Relaxed structures from a DFT study of interstitial O near the interface of amorphous Al2O3 on amorphous InGaZnO4

They can include metastable forms and reference structures, such as a clean host or a free molecule. Learned potentials proposed many of the starting structures, and made any amorphous part.

A periodic cell (Al52Ga20In20O159Zn20, charge +1, net moment 1 μB), relaxed in r2SCAN:
271
Lattice="11 0 0 0 11 0 0 0 25.6374" pbc="T T T"
O 7.588 9.496 0.239
Ga 8.306 3.771 0.322
O 0.295 9.939 0.268
In 2.587 3.969 0.485
Zn 6.956 0.271 0.67
Zn 3.563 0.552 0.674
O 5.72 7.205 0.683
Ga 5.708 5.317 1.083
O 8.973 5.348 1.114
In 3.584 7.518 1.091
In 9.423 9.106 1.072
O 5.877 3.243 1.184
In 10.949 6.167 1.172
O 1.399 7.734 1.155
O 3.853 5.391 1.336
O 3.097 2.225 1.623
O 9.086 2.679 1.621
Zn 10.991 2.92 1.646
O 3.362 9.821 1.584
O 0.428 1.001 1.763
Zn 1.486 9.653 1.863
O 0.921 4.503 2.201
O 5.851 0.302 2.354
O 8.817 10.616 2.487
Ga 5.816 2.131 2.58
O 9.654 7.565 2.573
O 6.395 5.565 2.885
Zn 8.456 5.832 2.97
Ga 10.389 0.323 3.102
O 4.274 7.709 3.11
Ga 2.841 2.039 3.41
Zn 8.844 2.886 3.513
O 0.423 9.752 3.527
In 4.306 9.893 3.466
O 1.056 6.753 3.776
O 7.153 2.104 3.869
O 4.589 2.7 3.88
Zn 4.964 4.705 3.958
Ga 1.342 4.901 3.976
Ga 10.741 8.021 4.011
O 2.933 0.37 4.107
In 7.386 10.921 4.136
O 9.331 4.555 4.282
Zn 2.873 7.163 4.331
In 6.019 7.32 4.295
O 1.658 3.02 4.376
O 6.049 9.376 4.438
O 10.105 1.476 4.51
O 3.197 5.216 4.585
O 7.91 6.902 5.03
Zn 1.651 10.253 5.034
O 2.991 8.882 5.188
Ga 5.691 2.409 5.483
O 8.767 10.068 5.497
Zn 0.082 2.958 5.622
O 6.122 4.231 5.554
O 10.653 8.149 5.831
O 6.461 0.826 5.918
O 0.813 4.881 5.892
In 8.231 4.986 5.97
O 5.043 6.862 6.146
In 2.761 4.016 6.346
In 9.771 0.538 6.52
O 4.107 2.305 6.594
In 8.625 8.25 6.609
Zn 0.231 6.49 6.714
O 0.831 10.741 6.732
O 9.684 2.628 7.025
In 3.86 8.303 6.996
Zn 2.672 0.925 7.226
O 1.457 2.515 7.176
Zn 5.612 5.398 7.342
O 9.361 6.296 7.397
O 4.026 10.407 7.521
O 1.734 7.608 7.593
In 6.249 10.82 7.686
O 7.39 4.415 7.809
O 6.959 8.816 7.802
Ga 0.757 9.203 7.78
O 3.944 4.53 8.017
O 8.344 0.402 8.118
In 8.06 2.548 8.51
Ga 4.428 2.746 8.48
O 10.055 9.027 8.542
O 6.044 1.859 8.628
In 0.182 3.02 8.756
Zn 8.514 5.49 9.026
O 4.129 8.217 9.146
O 5.878 6.094 9.244
O 3.235 1.348 9.271
O 1.868 9.668 9.321
O 10.842 1.056 9.382
Ga 3.786 10.082 9.43
Zn 2.185 7.472 9.546
O 9.429 3.805 9.659
In 6.29 8.113 9.656
O 5.626 10.361 9.869
O 1.644 3.841 10.03
In 9.251 10.913 9.956
Zn 1.41 0.32 10.104
Ga 9.924 7.907 10.053
O 8.265 7.07 10.194
O 4.534 3.415 10.343
Ga 4.622 5.262 10.268
O 0.382 6.859 10.263
Zn 6.077 1.283 10.524
O 8.029 1.523 10.563
Ga 2.869 2.663 10.811
O 3.061 6.263 10.836
O 9.763 9.367 11.237
In 1.026 5.274 11.468
O 1.975 1.281 11.6
O 3.408 9.384 11.72
In 9.124 2.828 11.772
O 5.369 5.916 11.947
Zn 7.522 6.297 11.947
Ga 4.197 7.501 11.912
O 5.901 8.434 11.957
O 5.283 1.181 12.218
O 10.865 3.748 12.29
Zn 5.106 10.293 12.347
O 8.085 4.56 12.374
O 3.229 3.62 12.664
O 10.096 1.073 12.751
Ga 9.823 8.928 13.042
Ga 0.918 1.236 13.072
O 8.317 7.755 13.162
O 0.589 8.247 13.287
Ga 2.332 9.16 13.284
O 3.515 2.534 13.41
Zn 4.478 5.009 13.451
O 3.3 7.412 13.482
O 0.941 5.527 13.587
Ga 5.86 2.097 13.682
O 7.772 2.213 13.737
Ga 6.718 8.425 13.777
O 1.524 10.729 13.923
O 5.92 3.891 14.042
Al 0.096 4.029 14.085
Al 7.759 4.096 14.053
O 6.287 10.182 14.053
O 1.002 2.533 14.31
Al 0.753 6.967 14.529
O 9.524 9.925 14.533
In 9.281 1.065 14.767
O 9.448 3.896 14.821
O 7.475 5.626 15.024
O 3.175 9.277 15.067
O 5.77 7.63 15.23
O 4.152 5.729 15.31
Al 3.685 7.555 15.328
O 5.345 1.473 15.387
O 10.256 7.204 15.434
O 2.007 6.829 15.718
Al 1.99 10.439 15.677
Al 6.2 10.944 15.653
O 3.075 3.443 15.863
Al 5.852 5.73 15.857
O 0.672 4.308 16.027
Al 8.72 6.472 15.985
Al 9.895 8.943 15.964
Al 1.411 2.545 16.073
Al 2.452 5.093 16.079
O 7.847 0.309 16.21
O 2.249 1.024 16.3
O 8.276 8.217 16.349
O 10.528 1.907 16.413
Al 4.608 2.787 16.421
O 0.492 9.646 16.368
Al 9.814 3.592 16.657
O 5.755 4.135 16.787
O 5.572 9.757 16.789
Al 6.595 8.247 16.943
O 8.082 2.826 17.215
O 8.943 5.171 17.182
O 3.97 7.683 17.281
O 6.65 6.425 17.39
Al 7.297 4.342 17.631
O 2.747 10.172 17.661
Al 7.918 1.166 17.765
O 2.518 5.249 17.847
Al 4.22 9.328 17.841
O 4.302 1.957 17.931
O 1.537 2.613 18.049
Al 2.64 1.077 18.143
Al 0.989 9.596 18.097
Al 2.758 6.903 18.348
O 10.323 3.534 18.488
O 6.502 0.56 18.641
O 1.397 7.965 18.579
O 10.226 9.118 18.616
O 9.345 0.835 18.749
Al 10.902 1.82 18.669
Al 1.173 4.334 18.659
O 6.808 8.543 18.716
O 0.902 0.237 18.824
O 0.131 5.768 18.905
Al 9.474 5.066 19.235
Al 7.231 6.817 19.157
O 7.497 4.753 19.338
Al 10.714 7.462 19.306
O 8.964 6.85 19.357
Al 5.132 1.537 19.473
O 4.576 9.361 19.625
Al 9.492 10.331 19.674
Al 6.405 9.998 19.797
O 3.347 0.904 19.886
O 3.487 6.757 19.953
O 1.903 4.264 20.353
O 5.977 6.413 20.353
O 0.469 1.946 20.453
O 6.006 2.823 20.458
O 8.006 10.227 20.532
Al 0.999 0.225 20.725
Al 6.176 4.646 20.792
Al 4.867 7.784 20.752
O 5.578 0.374 20.878
O 2.084 9.778 20.856
O 9.799 4.72 20.961
O 0.127 7.495 21.032
Al 3.776 10.492 20.951
Al 2.974 5.498 21.071
O 10.462 10.411 21.099
Al 1.322 3.022 21.492
O 6.223 8.802 21.461
O 4.405 4.599 21.642
Al 6.614 1.677 21.824
Al 0.081 5.801 21.838
Al 1.683 8.197 21.791
O 3.636 8.266 22.018
Al 7.608 9.639 22.15
O 1.854 6.302 22.173
O 8.283 2.359 22.26
O 7.207 4.878 22.309
Al 8.886 4.21 22.401
O 1.022 0.505 22.538
O 2.721 2.48 22.505
O 0.469 4.001 22.656
O 3.885 10.951 22.766
Al 4.169 3.396 22.922
Al 10.629 10.273 22.884
O 6.997 0.122 23.019
O 9.079 9.101 23.002
O 5.633 2.422 23.134
O 9.808 5.959 23.113
Al 2.492 0.879 23.315
O 0.788 8.891 23.294
O 5.042 6.456 23.627
Al 4.158 7.924 23.649
Al 6.599 5.779 23.718
Al 9.295 7.486 23.775
Al 5.363 10.843 23.753
Al 8.723 1.743 23.881
O 10.021 0.555 24.203
O 9.328 3.562 24.218
O 7.597 7.185 24.209
Al 0.111 3.963 24.345
O 5.373 9.139 24.267
O 4.083 3.504 24.691
O 2.84 8.057 24.782
O 2.159 0.557 24.973
Al 5.732 2.665 25.025
Al 1.06 8.421 25.03
O 6.711 4.627 25.106
O 5.212 0.832 25.237
O 7.52 1.97 25.189
O 1.006 5.176 25.232
O 10.28 7.691 25.247
Al 6.571 8.237 25.218
O 0.599 2.605 25.363
Al 0.459 0.77 25.52

A periodic cell (Al52Ga20In20O159Zn20, charge -1, net moment 1 μB), relaxed in r2SCAN:
271
Lattice="11 0 0 0 11 0 0 0 25.6374" pbc="T T T"
O 7.583 9.442 0.248
Ga 8.336 3.735 0.333
O 0.292 9.888 0.25
In 2.574 3.909 0.497
Zn 6.984 0.227 0.739
Zn 3.606 0.479 0.725
O 5.712 7.135 0.695
Ga 5.684 5.242 1.133
O 8.937 5.329 1.121
In 3.57 7.462 1.125
O 1.392 7.694 1.14
In 9.421 9.046 1.08
O 5.855 3.202 1.203
In 10.941 6.122 1.192
O 3.829 5.34 1.341
O 9.179 2.647 1.588
O 3.143 2.156 1.656
Zn 0.082 2.856 1.745
O 3.326 9.762 1.651
O 0.434 0.917 1.768
Zn 1.444 9.591 1.882
O 0.979 4.502 2.131
O 5.76 0.255 2.352
O 8.756 10.599 2.422
Ga 5.73 2.092 2.605
O 9.623 7.517 2.582
O 6.323 5.492 2.936
Zn 8.392 5.813 2.985
Ga 10.334 0.268 3.077
O 4.247 7.619 3.146
Ga 2.802 1.981 3.444
Zn 8.787 2.87 3.451
O 0.341 9.682 3.521
In 4.234 9.829 3.547
O 1.055 6.694 3.648
O 7.146 2.038 3.778
O 4.535 2.666 3.927
Ga 1.336 4.827 3.961
Ga 10.725 7.896 4.047
O 1.408 2.902 4.092
Zn 4.882 4.666 4.085
In 7.315 10.894 4.099
O 2.897 0.345 4.239
O 9.23 4.521 4.24
Zn 2.822 7.056 4.338
In 5.975 7.252 4.346
O 6.014 9.31 4.436
O 10.012 1.422 4.468
O 3.115 5.129 4.762
O 7.864 6.836 5.04
Zn 1.546 10.164 5.038
O 2.904 8.806 5.128
Zn 0.04 2.923 5.515
O 8.677 10.043 5.487
Ga 5.537 2.409 5.589
O 6.109 4.185 5.603
O 0.637 4.849 5.718
O 6.32 0.793 5.812
O 10.623 7.99 5.847
In 8.244 4.913 6.006
O 4.992 6.815 6.229
In 9.699 0.57 6.433
In 8.621 8.199 6.576
O 3.985 2.493 6.659
O 0.694 10.73 6.682
In 2.459 4.244 6.794
O 9.51 2.751 6.913
Zn 2.691 0.979 6.98
O 1.327 2.412 7.047
Zn 0.232 6.327 7.046
In 3.769 8.303 6.968
O 4.035 10.427 7.264
Zn 5.57 5.361 7.408
O 9.265 6.288 7.44
O 1.705 7.763 7.646
In 6.311 10.78 7.593
O 6.974 8.796 7.801
O 7.276 4.503 7.866
Ga 0.731 9.327 7.88
O 8.402 0.451 8.078
O 3.992 4.509 8.287
O 6.054 1.776 8.407
O 1.074 4.984 8.372
In 7.962 2.579 8.492
Ga 4.42 2.643 8.582
In 0.012 3.239 8.554
O 10.027 9.123 8.621
O 3.258 1.201 9.085
Zn 8.42 5.556 9.068
O 4.099 8.409 9.069
Ga 3.779 10.305 9.166
O 1.837 9.897 9.359
O 5.692 6.119 9.451
O 10.848 1.379 9.55
O 9.258 3.846 9.642
Zn 2.119 7.77 9.625
In 6.182 8.191 9.659
O 5.598 10.438 9.805
In 9.364 10.992 9.904
Zn 1.561 0.773 10.03
Ga 9.841 7.981 10.123
Ga 4.246 5.06 10.228
O 8.177 7.148 10.195
O 4.945 3.121 10.373
O 0.347 7.057 10.427
Zn 6.079 1.306 10.535
O 8.014 1.497 10.55
O 2.683 4.06 10.842
O 3.031 6.573 10.797
In 1.167 5.366 11.344
O 9.725 9.468 11.285
Ga 3.555 2.578 11.635
O 2.2 1.301 11.741
In 9.111 2.89 11.661
O 5.35 5.8 11.798
Zn 7.421 6.287 11.887
Ga 4.188 7.498 11.935
O 5.869 8.42 11.941
O 10.977 3.731 12.007
O 3.36 9.285 11.974
O 5.154 1.205 12.249
O 8.228 4.659 12.395
Zn 5.014 10.318 12.415
O 10.133 1.261 12.813
Ga 0.974 1.334 13.093
O 8.296 7.78 13.126
Ga 9.779 8.941 13.056
O 4.015 3.268 13.247
Ga 2.156 9.27 13.327
O 0.566 8.254 13.397
Zn 4.339 5.108 13.532
O 0.79 5.562 13.538
O 3.625 6.95 13.569
Ga 5.677 2.413 13.693
O 7.643 2.352 13.705
Al 0.068 3.995 13.776
Ga 6.704 8.424 13.763
O 6.256 10.179 14.031
O 1.464 10.822 14.025
Al 7.891 4.202 14.07
O 1.148 2.712 14.277
O 6.061 4.267 14.274
O 9.531 9.982 14.523
Al 0.704 6.914 14.61
In 9.217 1.169 14.741
O 9.585 3.827 14.769
O 3.057 9.124 15.004
O 7.724 5.699 15.085
O 5.818 7.599 15.221
O 5.345 1.544 15.365
Al 3.743 7.441 15.371
O 4.225 5.682 15.627
O 10.27 7.239 15.578
Al 6.189 10.994 15.6
Al 5.992 5.515 15.73
O 2.031 6.722 15.705
Al 2 10.408 15.743
O 3.108 3.402 15.978
Al 9.892 9 15.955
Al 1.446 2.538 16.086
O 7.834 0.338 16.175
Al 2.559 5.057 16.217
Al 8.736 6.541 16.223
O 2.285 1.006 16.322
O 10.595 1.883 16.331
O 0.752 4.266 16.433
O 8.29 8.32 16.419
O 0.485 9.659 16.422
Al 4.641 2.76 16.507
Al 9.948 3.571 16.675
O 5.566 9.784 16.749
O 5.846 4.039 16.889
Al 6.57 8.221 16.897
O 8.187 2.773 17.211
O 9.035 5.105 17.255
O 6.806 6.39 17.346
O 4.007 7.708 17.319
O 2.762 10.136 17.649
Al 7.392 4.266 17.668
Al 7.966 1.125 17.763
Al 4.267 9.344 17.865
O 4.339 1.871 17.977
O 2.623 5.245 17.971
O 1.571 2.519 18.149
Al 0.997 9.554 18.139
Al 2.662 1.038 18.182
Al 2.827 6.907 18.401
Al 1.167 4.307 18.541
O 10.344 3.454 18.564
O 1.433 7.929 18.604
O 6.559 0.521 18.667
O 6.76 8.503 18.699
O 10.264 9.072 18.685
O 9.394 0.778 18.753
Al 10.954 1.779 18.78
O 0.933 0.174 18.899
O 0.144 5.734 18.911
Al 7.246 6.789 19.134
Al 9.508 5.014 19.254
Al 10.742 7.412 19.328
O 7.536 4.691 19.371
O 8.977 6.818 19.357
Al 5.169 1.478 19.512
O 4.595 9.343 19.655
Al 9.53 10.291 19.711
Al 6.434 9.956 19.807
O 3.379 0.841 19.931
O 3.52 6.757 20.015
O 1.887 4.241 20.348
O 6.004 6.369 20.343
O 0.478 1.873 20.548
O 6.032 2.775 20.483
O 8.035 10.16 20.543
Al 1.025 0.161 20.792
Al 6.208 4.602 20.793
Al 4.905 7.742 20.785
O 5.624 0.325 20.908
O 2.101 9.715 20.889
O 9.819 4.683 20.984
Al 3.796 10.428 20.996
Al 2.985 5.444 21.059
O 0.153 7.437 21.053
O 10.471 10.374 21.155
Al 1.35 3.008 21.495
O 6.259 8.749 21.48
O 4.419 4.547 21.637
Al 1.709 8.138 21.815
Al 6.637 1.638 21.853
Al 0.112 5.747 21.857
O 3.676 8.265 22.048
O 1.894 6.259 22.192
Al 7.634 9.597 22.17
O 8.3 2.319 22.285
O 7.221 4.836 22.323
Al 8.906 4.182 22.422
O 2.733 2.434 22.519
O 1.064 0.408 22.605
O 0.496 3.967 22.676
O 3.921 10.923 22.798
Al 4.183 3.355 22.931
Al 10.648 10.215 22.933
O 7.025 0.077 23.045
O 9.09 9.05 23.034
O 9.813 5.913 23.118
O 5.65 2.385 23.154
O 0.795 8.812 23.311
Al 2.526 0.843 23.359
O 5.053 6.409 23.614
Al 6.601 5.72 23.74
Al 4.176 7.88 23.673
Al 9.297 7.429 23.795
Al 5.394 10.797 23.788
Al 8.737 1.704 23.909
O 10.036 0.521 24.223
O 9.353 3.518 24.231
O 7.599 7.126 24.23
O 5.391 9.089 24.289
Al 0.137 3.913 24.366
O 4.083 3.458 24.699
O 2.86 8.016 24.802
O 2.197 0.507 25.016
Al 5.745 2.632 25.049
Al 1.069 8.36 25.044
O 6.708 4.559 25.114
O 7.536 1.932 25.218
O 1.003 5.16 25.213
Al 6.574 8.174 25.246
O 5.236 0.79 25.259
O 10.274 7.637 25.263
O 0.651 2.563 25.381
Al 0.485 0.725 25.538

A periodic cell (Al52Ga20In20O159Zn20, net moment 2 μB), relaxed in r2SCAN:
271
Lattice="11 0 0 0 11 0 0 0 25.6374" pbc="T T T"
Ga 8.318 3.729 0.332
O 7.577 9.447 0.25
O 0.285 9.892 0.274
In 2.577 3.909 0.504
Zn 6.964 0.225 0.723
Zn 3.582 0.483 0.711
O 5.713 7.147 0.705
Ga 5.689 5.254 1.127
O 8.953 5.312 1.123
In 3.577 7.467 1.12
O 1.393 7.69 1.149
In 9.413 9.049 1.078
O 5.861 3.201 1.205
In 10.941 6.118 1.165
O 3.833 5.342 1.355
O 9.127 2.636 1.611
O 3.132 2.154 1.663
Zn 0.029 2.863 1.7
O 3.331 9.775 1.659
O 0.427 0.935 1.778
Zn 1.452 9.59 1.884
O 0.956 4.479 2.14
O 5.794 0.254 2.373
O 8.768 10.585 2.455
Ga 5.746 2.09 2.601
O 9.63 7.508 2.571
O 6.352 5.501 2.932
Zn 8.414 5.793 2.981
Ga 10.345 0.267 3.09
O 4.269 7.631 3.144
Ga 2.822 1.982 3.453
Zn 8.788 2.862 3.482
O 0.359 9.681 3.527
In 4.246 9.835 3.55
O 1.065 6.682 3.682
O 7.125 2.061 3.833
O 4.558 2.669 3.927
Ga 1.35 4.831 3.943
Ga 10.727 7.905 4.019
Zn 4.934 4.662 4.071
In 7.339 10.882 4.12
O 1.489 2.94 4.191
O 2.909 0.352 4.265
O 9.271 4.515 4.264
Zn 2.846 7.069 4.326
In 5.996 7.262 4.353
O 10.03 1.421 4.486
O 6.015 9.322 4.468
O 3.149 5.133 4.719
O 7.885 6.846 5.057
O 2.922 8.805 5.14
Zn 1.557 10.153 5.051
Ga 5.648 2.397 5.545
Zn 0.053 2.903 5.531
O 8.721 10.021 5.493
O 6.148 4.197 5.616
O 0.679 4.848 5.768
O 10.638 7.987 5.823
O 6.443 0.802 5.879
In 8.256 4.932 6.013
O 5.008 6.793 6.225
In 9.709 0.547 6.465
O 4.077 2.439 6.631
In 2.604 4.152 6.631
In 8.64 8.201 6.606
O 0.718 10.728 6.698
O 9.58 2.713 6.948
Zn 0.272 6.411 6.926
Zn 2.758 0.942 6.965
In 3.801 8.287 6.973
O 1.41 2.413 7.057
O 4.083 10.401 7.277
Zn 5.611 5.367 7.449
O 9.339 6.279 7.43
O 1.708 7.757 7.639
In 6.343 10.779 7.649
O 6.984 8.777 7.81
O 7.343 4.5 7.896
Ga 0.75 9.335 7.908
O 8.431 0.435 8.131
O 3.982 4.488 8.227
O 1.109 5.008 8.178
O 6.089 1.783 8.493
In 8.018 2.58 8.531
Ga 4.439 2.631 8.572
In 0.095 3.178 8.553
O 10.043 9.091 8.618
O 3.288 1.173 9.077
Zn 8.536 5.539 9.077
O 4.099 8.378 9.081
Ga 3.808 10.274 9.183
O 5.649 6.107 9.425
O 1.862 9.856 9.375
O 10.885 1.33 9.526
Zn 2.118 7.719 9.626
O 9.398 3.847 9.654
In 6.195 8.156 9.664
O 5.624 10.411 9.822
In 9.37 0.008 9.98
Zn 1.59 0.718 10.017
Ga 9.863 7.96 10.125
Ga 4.197 5.062 10.192
O 8.194 7.121 10.188
O 4.864 3.179 10.367
O 0.337 6.958 10.387
Zn 6.095 1.318 10.555
O 8.037 1.557 10.563
O 2.51 4.034 10.672
O 3.007 6.533 10.832
O 9.754 9.441 11.29
In 1.133 5.361 11.517
Ga 3.458 2.614 11.574
O 2.17 1.292 11.721
In 9.154 2.92 11.717
O 5.323 5.793 11.795
Zn 7.421 6.302 11.899
Ga 4.194 7.492 11.929
O 5.881 8.398 11.937
O 3.367 9.275 11.953
O 5.113 1.216 12.213
O 10.969 3.74 12.221
O 8.194 4.663 12.395
Zn 5.008 10.322 12.403
O 10.086 1.181 12.768
Ga 0.923 1.289 13.057
O 8.297 7.791 13.136
Ga 9.781 8.953 13.08
O 3.951 3.316 13.169
Ga 2.168 9.245 13.317
O 0.562 8.239 13.392
Zn 4.325 5.135 13.524
Ga 5.613 2.42 13.649
O 0.842 5.568 13.632
O 3.602 6.972 13.567
O 7.583 2.339 13.661
Ga 6.7 8.43 13.767
O 6.234 10.182 14.018
O 1.457 10.79 13.998
Al 0.137 4 14.051
Al 7.846 4.172 14.059
O 1.13 2.575 14.295
O 6.014 4.261 14.259
O 9.52 9.998 14.543
In 9.185 1.196 14.724
Al 0.7 6.952 14.659
O 9.501 3.696 14.797
O 3.075 9.135 14.994
O 7.711 5.671 15.083
O 5.809 7.588 15.217
O 5.302 1.555 15.329
Al 3.74 7.454 15.379
Al 6.157 0.009 15.582
O 4.196 5.683 15.609
O 10.246 7.252 15.594
Al 5.969 5.516 15.717
Al 1.999 10.406 15.72
O 2.029 6.774 15.752
O 3.093 3.411 15.952
Al 9.875 9.014 15.979
Al 1.454 2.518 16.082
O 0.683 4.279 16.079
O 7.799 0.381 16.157
Al 2.507 5.059 16.172
Al 8.701 6.551 16.223
O 2.296 0.993 16.321
O 8.263 8.334 16.41
O 0.491 9.651 16.405
O 10.604 1.872 16.451
Al 4.625 2.773 16.489
Al 9.909 3.566 16.682
O 5.553 9.789 16.737
O 5.833 4.05 16.876
Al 6.549 8.227 16.897
O 8.174 2.795 17.251
O 9.037 5.121 17.254
O 6.81 6.39 17.34
O 4.015 7.696 17.326
O 2.762 10.128 17.647
Al 7.374 4.299 17.666
Al 7.938 1.136 17.761
O 2.527 5.229 17.932
Al 4.263 9.339 17.865
O 4.337 1.888 17.964
O 1.583 2.574 18.089
Al 1.003 9.559 18.12
Al 2.663 1.047 18.166
Al 2.799 6.891 18.378
O 10.383 3.498 18.538
O 1.424 7.936 18.608
O 6.538 0.522 18.665
O 9.37 0.781 18.739
Al 10.935 1.774 18.65
Al 1.19 4.29 18.709
O 6.736 8.505 18.697
O 10.259 9.089 18.663
O 0.937 0.197 18.849
O 0.162 5.738 18.981
Al 7.24 6.797 19.138
Al 9.502 5.036 19.248
O 8.977 6.837 19.338
Al 10.738 7.434 19.335
O 7.529 4.719 19.37
Al 5.161 1.497 19.503
O 4.578 9.352 19.657
Al 9.512 10.301 19.696
Al 6.417 9.963 19.808
O 3.367 0.867 19.917
O 3.509 6.733 19.99
O 5.997 6.382 20.349
O 1.928 4.215 20.396
O 0.482 1.903 20.47
O 6.024 2.791 20.482
O 8.022 10.158 20.536
Al 1.01 0.195 20.75
Al 6.204 4.617 20.801
Al 4.884 7.751 20.769
O 5.608 0.342 20.905
O 2.09 9.745 20.886
O 9.798 4.698 20.981
Al 3.784 10.457 20.981
Al 2.99 5.461 21.093
O 0.126 7.475 21.067
O 10.465 10.395 21.131
Al 1.331 2.973 21.517
O 6.235 8.763 21.481
O 4.424 4.567 21.666
Al 6.628 1.648 21.848
Al 0.087 5.767 21.849
Al 1.692 8.163 21.812
O 3.649 8.239 22.04
O 1.861 6.268 22.187
Al 7.621 9.6 22.164
O 8.294 2.324 22.283
O 7.217 4.842 22.331
Al 8.901 4.18 22.424
O 2.731 2.441 22.537
O 1.038 0.47 22.569
O 0.46 3.951 22.668
O 3.904 10.919 22.791
Al 4.18 3.359 22.942
Al 10.64 10.239 22.908
O 7.018 0.083 23.041
O 9.087 9.06 23.021
O 9.809 5.918 23.126
O 5.642 2.382 23.159
Al 2.508 0.841 23.348
O 0.8 8.858 23.314
O 5.048 6.421 23.644
Al 6.598 5.73 23.743
Al 4.165 7.89 23.669
Al 9.292 7.442 23.787
Al 5.383 10.805 23.777
Al 8.725 1.7 23.904
O 10.029 0.519 24.222
O 9.339 3.517 24.241
O 7.597 7.137 24.23
O 5.38 9.099 24.287
Al 0.125 3.909 24.361
O 4.083 3.46 24.711
O 2.852 8.029 24.805
O 2.175 0.497 25.004
Al 1.065 8.38 25.043
Al 5.737 2.627 25.051
O 6.705 4.572 25.124
O 7.524 1.928 25.215
O 1.01 5.145 25.212
Al 6.565 8.182 25.241
O 5.221 0.787 25.261
O 10.278 7.647 25.254
O 0.632 2.56 25.383
Al 0.47 0.723 25.54
